Relaxed structures: I4/mcm W5Si3(110) on P3221 SiO2(10-11)

1 cell of W5Si3(110) on 1 of SiO2(10-11), with [001] along [1-210]; the film is strained by +0.8% and −1.0% in the plane and +0.2% along its normal. The learned potential PET-MAD placed the film on the substrate, for up to three pairs of terminations. DFT then relaxed up to 6 Å on each side of the interface, with the rest of the substrate held and the rest of the film rigid, and the same atoms of each slab alone.

The interface (36 O, 30 Si and 20 W atoms), relaxed in r2SCAN+rVV10:
86
Lattice="4.874 0 0 -2.437 6.8404 0 0 0 48" pbc="T T F"
O 3.217 0.142 7.368
O -1.694 5.485 7.514
Si 2.142 6.693 7.978
O 1.702 3.316 8.1
Si 2.88 4.304 8.557
O 0.51 1.047 8.712
Si 0.67 2.579 9.105
O -0.741 3.442 9.122
O 1.983 5.482 9.556
O 1.455 2.608 10.554
O 3.413 0.697 10.925
Si 1.172 5.924 10.947
O -0.284 5.261 11.148
Si 2.519 1.904 11.565
O 3.544 3.045 12.143
O 2.13 5.372 12.123
Si -1.305 4.657 12.27
O 1.675 1.264 12.78
O -0.762 5.041 13.738
Si 1.132 1.648 14.248
O -0.345 1.033 14.443
O 1.107 3.26 14.375
Si 0.173 4.455 14.92
O 2.092 1.036 15.397
O 1.107 5.65 15.465
Si 3.569 0.421 15.592
O -0.762 3.869 16.102
O 4.112 0.805 17.06
Si -1.305 4.253 17.57
O -1.33 5.864 17.697
O 2.092 3.638 17.765
Si 0.173 0.219 18.242
O -0.345 3.641 18.718
O 1.107 1.414 18.787
Si 1.132 3.026 18.913
O 1.675 6.474 19.423
O 1.675 3.41 20.382
Si 3.586 0.014 20.901
O 3.543 1.625 21.025
O -0.322 6.228 21.1
Si 2.608 2.822 21.565
O 2.119 6.252 22.048
O -1.323 4.011 22.106
Si -1.285 5.619 22.247
O 1.65 2.258 22.736
O -0.728 5.984 23.717
Si 1.177 2.658 24.225
O 1.23 4.278 24.369
O -0.324 2.158 24.491
Si 0.303 5.503 24.858
O 2.134 1.987 25.331
O 1.248 6.703 25.332
Si 3.656 1.47 25.686
O -0.591 4.996 26.149
W -0.669 4.511 27.934
Si 1.759 3.05 27.998
W 4.199 1.863 28.193
W 1.75 0.69 29.033
W 1.809 5.453 29.043
Si 4.217 0.759 30.404
W 0.566 3.092 30.437
W 2.996 3.065 30.432
Si -0.65 5.363 30.365
W 1.769 0.678 31.719
W 1.788 5.482 31.735
Si 1.782 3.091 32.709
W 4.221 1.712 32.769
W -0.667 4.493 32.778
Si -1.878 6.519 33.795
Si 0.559 6.519 33.794
W 1.777 1.726 34.801
W 1.777 4.471 34.801
Si -0.66 3.098 34.908
W 4.215 0.689 35.832
W -0.657 5.506 35.832
Si 1.776 0.78 37.196
W 0.559 3.099 37.154
W 2.995 3.099 37.153
Si 1.779 5.416 37.196
W 4.214 0.741 38.582
W -0.659 5.456 38.582
W 1.778 1.73 39.528
Si -0.661 3.1 39.54
W 1.774 4.472 39.527
Si -1.885 6.521 40.637
Si 0.555 6.524 40.642

The strained slab of I4/mcm W5Si3(110) alone (12 Si and 20 W atoms), relaxed in r2SCAN+rVV10:
32
Lattice="4.874 0 0 -2.437 6.8404 0 0 0 25.92" pbc="T T F"
Si 1.816 3.111 6.574
W -0.629 1.835 6.845
W -0.613 4.386 6.845
W 1.795 0.669 7.666
W 1.838 5.553 7.666
Si 4.253 0.797 9.071
W 0.604 3.124 9.053
W 3.029 3.097 9.054
Si -0.621 5.425 9.071
W 1.807 0.709 10.379
W 1.826 5.512 10.379
Si 1.816 3.111 11.345
W 4.244 1.738 11.433
W -0.612 4.483 11.433
Si -1.839 6.531 12.449
Si 0.598 6.531 12.448
W 1.816 1.738 13.455
W 1.816 4.483 13.455
Si -0.621 3.11 13.562
W 4.254 0.701 14.486
W -0.618 5.518 14.486
W 0.598 3.111 15.808
W 3.034 3.111 15.807
Si 1.815 0.792 15.85
Si 1.818 5.428 15.85
W 4.253 0.753 17.236
W -0.62 5.468 17.236
W 1.817 1.742 18.182
Si -0.622 3.112 18.194
W 1.813 4.484 18.181
Si -1.845 6.533 19.291
Si 0.594 6.536 19.296

The interface (36 O, 30 Si and 20 W atoms), relaxed in r2SCAN+rVV10:
86
Lattice="4.874 0 0 -2.437 6.8404 0 0 0 48" pbc="T T F"
O 3.217 0.142 7.415
O -1.694 5.485 7.562
Si 2.142 6.693 8.025
O 1.702 3.316 8.147
Si 2.88 4.304 8.605
O 0.51 1.047 8.759
Si 0.67 2.579 9.152
O -0.741 3.442 9.169
O 1.983 5.482 9.604
O 1.455 2.608 10.602
O 3.413 0.697 10.973
Si 1.172 5.924 10.994
O -0.284 5.261 11.195
Si 2.519 1.904 11.612
O 3.544 3.045 12.191
O 2.13 5.372 12.17
Si -1.305 4.657 12.317
O 1.675 1.264 12.827
O -0.762 5.041 13.786
Si 1.132 1.648 14.296
O 1.107 3.26 14.422
O -0.345 1.033 14.491
Si 0.173 4.455 14.967
O 2.092 1.036 15.444
O 1.107 5.65 15.512
Si 3.569 0.421 15.639
O -0.762 3.869 16.149
O 4.112 0.805 17.107
Si -1.305 4.253 17.617
O -1.33 5.864 17.744
O 2.092 3.638 17.812
Si 0.173 0.219 18.289
O 1.107 1.414 18.834
O -0.345 3.641 18.765
Si 1.132 3.026 18.96
O 1.675 6.474 19.47
O 1.675 3.41 20.429
O -0.314 5.924 21.019
Si 1.091 6.728 20.951
O 3.298 1.464 21.221
Si 2.418 2.728 21.697
O 2.143 6.17 22.051
Si -1.287 5.475 22.229
O 3.401 3.864 22.312
O 1.292 2.265 22.761
O -0.538 5.966 23.578
Si 0.77 2.347 24.289
O 4.208 1.625 24.484
O 0.734 3.913 24.733
Si -0.146 5.245 24.968
O 1.766 1.545 25.254
O -1.561 4.841 25.633
Si 3.273 1.239 25.79
O 0.762 6.329 25.856
Si 2.822 4.225 27.085
Si 1.232 0.818 28.114
W 3.674 2.125 28.124
W 1.303 6.197 28.111
W 1.287 3.248 28.997
W -1.028 5.238 29.091
W 2.568 0.787 30.439
Si -1.089 3.112 30.446
W 0.136 0.82 30.478
Si 1.401 5.343 30.461
W 1.369 3.213 31.769
W -1.088 5.26 31.8
Si 1.368 0.827 32.737
W 3.789 2.198 32.841
W 1.352 6.293 32.841
Si 0.134 4.246 33.847
Si 2.571 4.246 33.847
W 1.352 2.198 34.854
W -1.085 6.293 34.854
Si 3.789 0.825 34.961
W -1.083 3.232 35.886
W 1.353 5.258 35.886
W 0.131 0.835 37.212
W 2.577 0.818 37.216
Si 1.335 3.146 37.231
Si -1.065 5.347 37.23
W 3.706 3.206 38.634
W 1.439 5.285 38.634
W 1.313 2.211 39.527
W -1.049 6.279 39.528
Si 3.794 0.824 39.635
Si 0.135 4.246 40.583

The strained slab of I4/mcm W5Si3(110) alone (12 Si and 20 W atoms), relaxed in r2SCAN+rVV10:
32
Lattice="4.874 0 0 -2.437 6.8404 0 0 0 26.88" pbc="T T F"
Si 2.541 4.263 6.707
Si 1.322 0.843 7.578
W 3.713 2.239 7.79
W 1.369 6.287 7.79
W 1.233 3.273 8.648
W -1.026 5.253 8.649
W 0.113 0.849 10.025
W 2.53 0.838 10.024
Si 3.727 3.156 10.066
Si 1.354 5.371 10.066
W 1.331 3.243 11.389
W -1.124 5.284 11.389
Si 1.322 0.843 12.319
W 3.759 2.216 12.432
W 1.322 6.311 12.432
Si 0.104 4.263 13.438
Si 2.541 4.263 13.438
W 1.322 2.216 14.445
W -1.115 6.311 14.444
Si 3.759 0.843 14.552
W -1.113 3.25 15.477
W 1.323 5.276 15.477
W 2.547 0.836 16.807
W 0.101 0.852 16.803
Si 1.305 3.163 16.822
Si -1.095 5.364 16.821
W 3.676 3.224 18.225
W 1.409 5.302 18.225
W 1.283 2.229 19.118
W -1.079 6.297 19.119
Si 3.764 0.842 19.226
Si 0.105 4.264 20.174

The interface (36 O, 30 Si and 20 W atoms), relaxed in r2SCAN+rVV10:
86
Lattice="4.874 0 0 -2.437 6.8404 0 0 0 48" pbc="T T F"
O -0.618 2.595 7.019
Si 3.633 3.105 8.312
O -1.223 4.836 8.511
O 2.072 2.795 8.699
Si -1.845 5.871 9.474
O 1.151 0.482 9.57
O -0.416 2.668 9.708
Si 1.095 2.146 9.761
O 1.733 5.514 10.317
O 1.631 2.411 11.268
Si 1.123 5.906 11.791
O 3.544 0.659 11.894
O -0.387 5.304 11.886
Si 2.595 1.862 12.42
O 2.075 5.252 12.906
O 3.544 3.045 12.965
Si -1.305 4.657 13.092
O 1.675 1.264 13.602
O -0.762 5.041 14.56
Si 1.132 1.648 15.07
O 1.107 3.26 15.197
O -0.345 1.033 15.265
Si 0.173 4.455 15.742
O 2.092 1.036 16.218
O 1.107 5.65 16.287
Si 3.569 0.421 16.413
O -0.762 3.869 16.923
O 4.112 0.805 17.881
Si -1.305 4.253 18.392
O -1.33 5.864 18.518
O 2.092 3.638 18.587
Si 0.173 0.219 19.063
O -0.345 3.641 19.54
O 1.107 1.414 19.608
Si 1.132 3.026 19.735
O 1.675 6.474 20.245
O 1.675 3.41 21.203
Si 3.637 0.023 21.746
O 3.604 1.643 21.787
O -0.249 6.244 22.067
Si 2.657 2.821 22.341
O -1.307 4.011 22.918
O 2.186 6.296 22.885
Si -1.257 5.611 23.166
O 1.71 2.188 23.483
O -0.875 5.866 24.715
Si 1.153 2.61 24.924
O -0.309 1.955 25.104
O 1.062 4.213 25.071
Si 0.132 5.298 25.893
O 2.139 2.021 26.055
O 1.104 6.619 26.225
Si 3.602 1.389 26.257
O 4.171 1.735 27.741
Si 2.627 4.755 28.43
W 0.19 5.914 28.382
W 0.251 3.451 28.584
W 0.22 0.285 29.414
W 2.648 2.365 29.448
Si 2.638 0.167 30.72
Si 0.243 2.399 30.816
W -0.998 4.699 30.814
W 1.449 4.742 30.799
W 0.235 0.278 32.103
W 2.631 2.293 32.097
Si 2.655 4.721 33.082
W 0.226 3.367 33.169
W 0.215 6.115 33.167
Si 1.435 1.312 34.179
Si 3.872 1.312 34.178
W 2.654 3.36 35.185
W 2.653 6.105 35.185
Si 0.217 4.732 35.292
W 2.656 0.3 36.216
W 0.217 2.323 36.216
W -1.002 4.733 37.537
W 1.436 4.734 37.538
Si 0.219 0.21 37.58
Si 2.653 2.414 37.58
W 2.654 0.249 38.966
W 0.216 2.375 38.966
W 2.655 3.364 39.912
Si 0.215 4.734 39.924
W 2.65 6.106 39.911
Si 1.429 1.314 41.021
Si 3.868 1.318 41.026
